Relaxed point defects in Sc3NiAl3Si2 (P-62m)

Each is one defect in a periodic cell, named by the atoms that it adds and removes. Nearby atoms may have rearranged, and its site needn't be the most stable one. Unless it was free, the lattice is the bulk crystal's, which may come from another functional.

One Sc vacancy (Al18Ni6Sc17Si12), relaxed in r2SCAN:
53
Lattice="3.2827 -5.6858 7.9206 -6.5654 0 7.9206 -3.2827 -5.6858 -7.9206" pbc="T T T"
Al -2.494 -7.033 -6.003
Al -2.494 -4.338 -6.003
Al -4.836 -5.686 -5.933
Ni -3.262 -5.686 -3.977
Al -2.506 -7.028 -1.983
Al -2.506 -4.344 -1.983
Al -4.87 -5.686 -1.919
Sc -1.348 -9.034 0.002
Sc -4.637 -8.015 -0.005
Ni -3.258 -5.686 0
Sc -0.588 -5.686 0
Sc -4.637 -3.357 -0.005
Sc -1.348 -2.338 0.002
Si -6.564 -7.574 1.949
Al -4.873 -5.686 1.917
Si -6.564 -3.798 1.949
Si -3.286 -9.473 1.983
Si -0.004 -7.583 1.989
Al -2.51 -7.03 1.984
Al -2.51 -4.341 1.984
Si -0.004 -3.788 1.989
Si -3.286 -1.899 1.983
Ni -3.299 -5.686 3.95
Sc -1.349 -9.051 3.968
Sc -4.637 -8.016 3.964
Sc -7.146 -5.686 3.975
Sc -0.596 -5.686 3.963
Sc -4.637 -3.356 3.964
Sc -1.349 -2.32 3.968
Si -6.569 -7.581 5.94
Si 0 -7.586 5.936
Al -2.513 -7.039 5.928
Al 1.729 -5.686 5.933
Al -2.513 -4.332 5.928
Si -6.569 -3.79 5.94
Si 0 -3.786 5.936
Al -5.777 -10.023 6.004
Si -3.285 -9.483 5.968
Al -4.839 -5.686 5.951
Si -3.285 -1.889 5.968
Al -5.777 -1.349 6.004
Sc -4.616 -8.04 7.923
Ni -3.279 -5.686 7.922
Sc -0.594 -5.686 7.921
Ni 3.185 -5.686 7.921
Sc -4.616 -3.331 7.923
Al -2.509 -7.038 9.912
Al -4.835 -5.686 9.897
Al -2.509 -4.333 9.912
Sc -4.618 -8.028 11.869
Ni -3.269 -5.686 11.908
Sc -0.586 -5.686 11.863
Sc -4.618 -3.343 11.869

One Ni vacancy (Al18Ni5Sc18Si12), relaxed in r2SCAN:
53
Lattice="3.2827 -5.6858 7.9206 -6.5654 0 7.9206 -3.2827 -5.6858 -7.9206" pbc="T T T"
Al -2.503 -7.037 -5.921
Al -4.843 -5.686 -5.921
Al -2.503 -4.334 -5.921
Ni -3.283 -5.686 -3.919
Al -2.497 -7.047 -1.955
Al -4.854 -5.686 -1.955
Al -2.497 -4.325 -1.955
Sc -1.284 -9.148 -0.002
Sc -4.634 -8.027 0.004
Sc -7.281 -5.686 -0.002
Ni -3.283 -5.686 0.001
Sc -0.58 -5.686 0.004
Sc -4.634 -3.345 0.004
Sc -1.284 -2.223 -0.002
Si -3.281 -9.484 1.981
Si -6.572 -7.584 1.981
Si 0.006 -7.586 1.981
Al -2.497 -7.046 1.956
Al -4.854 -5.686 1.956
Al -2.497 -4.325 1.956
Si -6.572 -3.788 1.981
Si 0.006 -3.786 1.981
Si -3.281 -1.888 1.981
Sc -4.622 -8.006 3.946
Ni -3.283 -5.686 3.948
Sc -0.604 -5.686 3.946
Sc -4.622 -3.366 3.946
Sc -1.337 -9.055 3.956
Sc -7.173 -5.686 3.956
Sc -1.337 -2.317 3.956
Al -5.785 -10.02 5.927
Si -3.286 -9.47 5.941
Si -6.558 -7.581 5.941
Si -0.004 -7.575 5.941
Al -2.503 -7.036 5.933
Al -4.842 -5.686 5.933
Al 1.722 -5.686 5.927
Al -2.503 -4.335 5.933
Si -6.558 -3.791 5.941
Si -0.004 -3.797 5.941
Si -3.286 -1.902 5.941
Al -5.785 -1.352 5.927
Sc -4.633 -8.025 7.918
Ni -3.283 -5.686 7.919
Sc -0.581 -5.686 7.918
Sc -4.633 -3.346 7.918
Al -2.502 -7.038 9.903
Al -4.844 -5.686 9.903
Al -2.502 -4.334 9.903
Sc -4.622 -8.006 11.901
Ni -3.283 -5.686 11.853
Sc -0.604 -5.686 11.901
Sc -4.622 -3.366 11.901

One Al vacancy (Al17Ni6Sc18Si12), relaxed in r2SCAN:
53
Lattice="3.2827 -5.6858 7.9206 -6.5654 0 7.9206 -3.2827 -5.6858 -7.9206" pbc="T T T"
Al -2.495 -7.042 -5.943
Al -4.831 -5.686 -5.946
Al -2.495 -4.33 -5.943
Ni -3.28 -5.686 -3.973
Al -2.484 -7.036 -2.017
Al -4.828 -5.686 -1.962
Al -2.484 -4.335 -2.017
Ni -3.182 -5.686 -0.072
Sc -1.347 -9.02 -0.005
Sc -4.622 -7.971 -0.012
Ni -9.84 -5.686 0
Sc -7.106 -5.686 0.038
Sc -0.598 -5.686 -0.019
Sc -4.622 -3.4 -0.012
Sc -1.347 -2.352 -0.005
Si -3.297 -9.456 1.978
Si -6.549 -7.582 1.976
Si -0.045 -7.564 1.982
Al -2.588 -6.983 1.979
Al -2.588 -4.389 1.979
Si -6.549 -3.79 1.976
Si -0.045 -3.808 1.982
Si -3.297 -1.915 1.978
Sc -7.09 -5.686 3.9
Sc -1.353 -9.026 3.964
Sc -4.623 -7.987 3.968
Ni -3.194 -5.686 4.028
Sc -0.607 -5.686 3.98
Sc -4.623 -3.385 3.968
Sc -1.353 -2.345 3.964
Al -5.784 -10.024 5.941
Si -3.286 -9.478 5.939
Si -6.558 -7.585 5.927
Al -4.833 -5.686 5.909
Al 1.728 -5.686 5.948
Si -6.558 -3.787 5.927
Si -3.286 -1.894 5.939
Al -5.784 -1.347 5.941
Si 0.004 -7.588 5.951
Al -2.494 -7.043 5.972
Al -2.494 -4.329 5.972
Si 0.004 -3.784 5.951
Sc -4.638 -8.014 7.923
Ni -3.306 -5.686 7.93
Sc -0.596 -5.686 7.928
Sc -4.638 -3.358 7.923
Al -2.518 -7.039 9.899
Al -4.864 -5.686 9.905
Al -2.518 -4.333 9.899
Sc -4.633 -8.01 11.874
Ni -3.291 -5.686 11.879
Sc -0.6 -5.686 11.88
Sc -4.633 -3.362 11.874

One Si vacancy (Al18Ni6Sc18Si11), relaxed in r2SCAN:
53
Lattice="3.2827 -5.6858 7.9206 -6.5654 0 7.9206 -3.2827 -5.6858 -7.9206" pbc="T T T"
Al -2.493 -7.008 -5.939
Al -4.84 -5.681 -5.938
Al -2.506 -4.33 -5.938
Ni -3.283 -5.695 -3.948
Al -2.505 -7.034 -1.967
Al -4.842 -5.679 -1.987
Al -2.504 -4.343 -1.982
Sc -1.35 -9.046 0.028
Sc -4.64 -8.016 -0.002
Sc -7.152 -5.696 -0.002
Ni -3.29 -5.676 -0.009
Sc -0.593 -5.68 0.028
Sc -4.628 -3.36 -0.012
Sc -1.341 -2.328 -0.012
Ni -0.004 -0.011 -0.009
Si -3.284 -9.461 1.981
Si -6.565 -7.581 1.984
Al -2.497 -7.037 1.983
Al -4.823 -5.709 1.981
Al -2.5 -4.339 1.982
Si -6.578 -3.799 1.981
Si 0.014 -3.797 1.981
Si -3.283 -1.895 1.98
Sc -1.348 -9.04 3.935
Sc -0.59 -5.684 3.935
Sc -4.646 -8.013 3.981
Sc -7.151 -5.703 3.981
Ni -3.291 -5.681 3.973
Sc -4.634 -3.368 3.958
Sc -1.332 -2.329 3.958
Si -3.284 -9.469 5.942
Si 0 -7.581 5.895
Al -2.509 -7.031 5.939
Al 1.731 -5.683 5.939
Al -2.497 -4.339 5.933
Si -6.571 -3.795 5.942
Si 0.007 -3.793 5.942
Si -3.283 -1.895 5.93
Al -5.792 -1.353 5.933
Al -5.787 -10.024 5.954
Si -6.565 -7.581 6.001
Al -4.839 -5.685 5.954
Sc -4.622 -8.018 7.949
Ni -3.271 -5.684 7.912
Sc -0.596 -5.683 7.908
Sc -4.622 -3.345 7.919
Al -2.508 -7.037 9.903
Al -4.845 -5.691 9.903
Al -2.533 -4.341 9.902
Sc -4.628 -8.019 11.856
Ni -3.274 -5.682 11.893
Sc -0.6 -5.675 11.878
Sc -4.616 -3.341 11.902
